Relaxed surfaces of SnTeHf2Co2 (P-4m2)

Miller indices refer to the conventional cell with roughly a = 4.2 Å, c = 6.0 Å. A slab's termination, or an adsorbate's site, needn't be the most stable one. Unless it was free, the lattice is the bulk crystal's, which may come from another functional.

A (101) slab (8 Co, 8 Hf, 4 Sn and 4 Te atoms), relaxed in r2SCAN+rVV10 with the first 12 atoms held:
24
Lattice="4.2545 0 0 0 7.3657 0 0 0 27.1555" pbc="T T F"
Sn 0 2.451 10.973
Te 2.127 6.134 10.973
Co 0 7.304 11.801
Co 2.127 3.734 11.881
Hf 2.127 1.222 12.71
Hf 0 4.905 12.71
Te 2.127 3.676 14.446
Sn 0 7.359 14.446
Co 0 4.847 15.274
Co 2.127 1.277 15.354
Hf 0 2.448 16.183
Hf 2.127 6.13 16.183
Te 2.127 1.192 7.491
Sn 0 4.909 7.667
Co 0 2.422 8.315
Co 2.127 6.122 8.456
Hf 0 0.03 9.214
Hf 2.127 3.63 9.217
Te 2.127 1.216 17.944
Sn 0 4.91 17.907
Co 0 2.396 18.778
Co 2.127 6.176 18.816
Hf 2.127 3.722 19.598
Hf 0 7.312 19.677

A (112) slab (10 Co, 10 Hf, 5 Sn and 5 Te atoms), relaxed in r2SCAN+rVV10:
30
Lattice="6.0168 0 0 0 8.5061 0 0 0 23.6039" pbc="T T F"
Sn 6.006 4.261 7.439
Te 0.044 8.489 7.428
Hf 3.023 0.032 7.611
Co 4.512 2.081 7.649
Hf 3.03 4.205 7.631
Co 4.453 6.416 7.742
Hf 6 2.107 9.639
Hf 5.985 6.393 9.634
Co 1.552 8.464 9.619
Sn 2.994 2.117 9.714
Co 1.545 4.292 9.698
Te 2.973 6.379 9.696
Co 4.503 6.327 11.745
Hf 3.006 4.247 11.802
Te 6.007 4.247 11.802
Sn 0.014 8.5 11.802
Hf 3.027 8.5 11.802
Co 4.503 2.168 11.858
Te 2.973 2.116 13.907
Co 1.545 4.203 13.906
Sn 2.994 6.378 13.89
Co 1.552 0.031 13.985
Hf 5.985 2.102 13.97
Hf 6 6.387 13.965
Co 4.453 2.079 15.862
Hf 3.03 4.29 15.972
Co 4.512 6.414 15.955
Hf 3.023 8.462 15.993
Te 0.044 0.006 16.176
Sn 6.006 4.233 16.165

A (100) slab (8 Co, 8 Hf, 4 Sn and 4 Te atoms), relaxed in r2SCAN+rVV10 with the first 12 atoms held:
24
Lattice="4.2545 0 0 0 6.0127 0 0 0 29.8907" pbc="T T F"
Sn 0 0 11.754
Co 2.127 1.572 11.754
Hf 0 3.006 11.754
Hf 2.127 0 13.882
Te 2.127 3.006 13.882
Co 0 4.44 13.882
Sn 0 0 16.009
Co 2.127 1.572 16.009
Hf 0 3.006 16.009
Hf 2.127 0 18.136
Te 2.127 3.006 18.136
Co 0 4.44 18.136
Sn 0 0.04 7.432
Hf 0 2.986 7.496
Co 2.127 1.57 7.688
Hf 2.127 0.005 9.617
Te 2.127 3.023 9.645
Co 0 4.404 9.595
Sn 0 0.042 20.216
Co 2.127 1.543 20.257
Hf 0 3.054 20.323
Hf 2.127 0.016 22.266
Co 0 4.527 22.28
Te 2.127 2.974 22.554

A (001) slab (12 Co, 12 Hf, 6 Sn and 6 Te atoms), relaxed in r2SCAN+rVV10 with the first 22 atoms held:
36
Lattice="6.0168 0 0 0 6.0168 0 0 0 33.0382" pbc="T T F"
Sn 0 0 11.94
Hf 3.008 0 11.94
Hf 0 3.008 11.94
Sn 3.008 3.008 11.94
Co 1.504 1.504 13.513
Co 4.513 4.513 13.513
Hf 0 0 14.947
Te 3.008 0 14.947
Te 0 3.008 14.947
Hf 3.008 3.008 14.947
Co 4.513 1.504 16.381
Co 1.504 4.513 16.381
Sn 0 0 17.953
Hf 3.008 0 17.953
Hf 0 3.008 17.953
Sn 3.008 3.008 17.953
Co 1.504 1.504 19.525
Co 4.513 4.513 19.525
Hf 0 0 20.96
Te 3.008 0 20.96
Te 0 3.008 20.96
Hf 3.008 3.008 20.96
Co 4.513 4.513 7.822
Te 2.948 0.06 8.818
Te 0.06 2.948 8.818
Hf 3.031 3.031 9.026
Hf 5.994 5.994 9.026
Co 4.513 1.504 10.407
Co 1.504 4.513 10.407
Co 4.513 1.504 22.38
Co 1.504 4.513 22.38
Hf 2.915 0.094 23.914
Hf 0.094 2.915 23.914
Sn 3.102 3.102 24.068
Sn 5.923 5.923 24.068
Co 1.504 1.504 25.263

A (201) slab (12 Co, 12 Hf, 6 Sn and 6 Te atoms), relaxed in r2SCAN+rVV10 with the first 14 atoms held:
36
Lattice="4.2545 0 0 0 12.7559 0 0 0 27.0326" pbc="T T F"
Hf 2.127 4.959 11.511
Sn 0 11.337 11.511
Co 2.127 0.063 12.035
Hf 0 1.415 12.514
Te 2.127 7.793 12.514
Co 0 9.145 12.992
Sn 0 4.249 13.516
Hf 2.127 10.627 13.516
Co 2.127 5.732 14.041
Te 2.127 0.706 14.519
Hf 0 7.084 14.519
Co 0 2.058 14.997
Hf 2.127 3.54 15.522
Sn 0 9.918 15.522
Sn 0 0.11 7.617
Co 2.127 1.429 8.202
Hf 0 2.882 8.521
Te 2.127 9.213 8.482
Co 0 10.617 8.965
Sn 0 5.729 9.515
Hf 2.127 12.022 9.508
Co 2.127 7.121 10.078
Te 2.127 2.129 10.543
Hf 0 8.528 10.459
Co 0 3.462 10.951
Co 2.127 11.367 16.051
Te 2.127 6.394 16.537
Hf 0 0.014 16.593
Co 0 7.731 17.037
Sn 0 2.91 17.462
Hf 2.127 9.206 17.521
Co 2.127 4.332 18.021
Hf 0 5.688 18.57
Te 2.127 11.996 18.66
Co 0 0.815 18.927
Hf 2.127 2.27 19.371
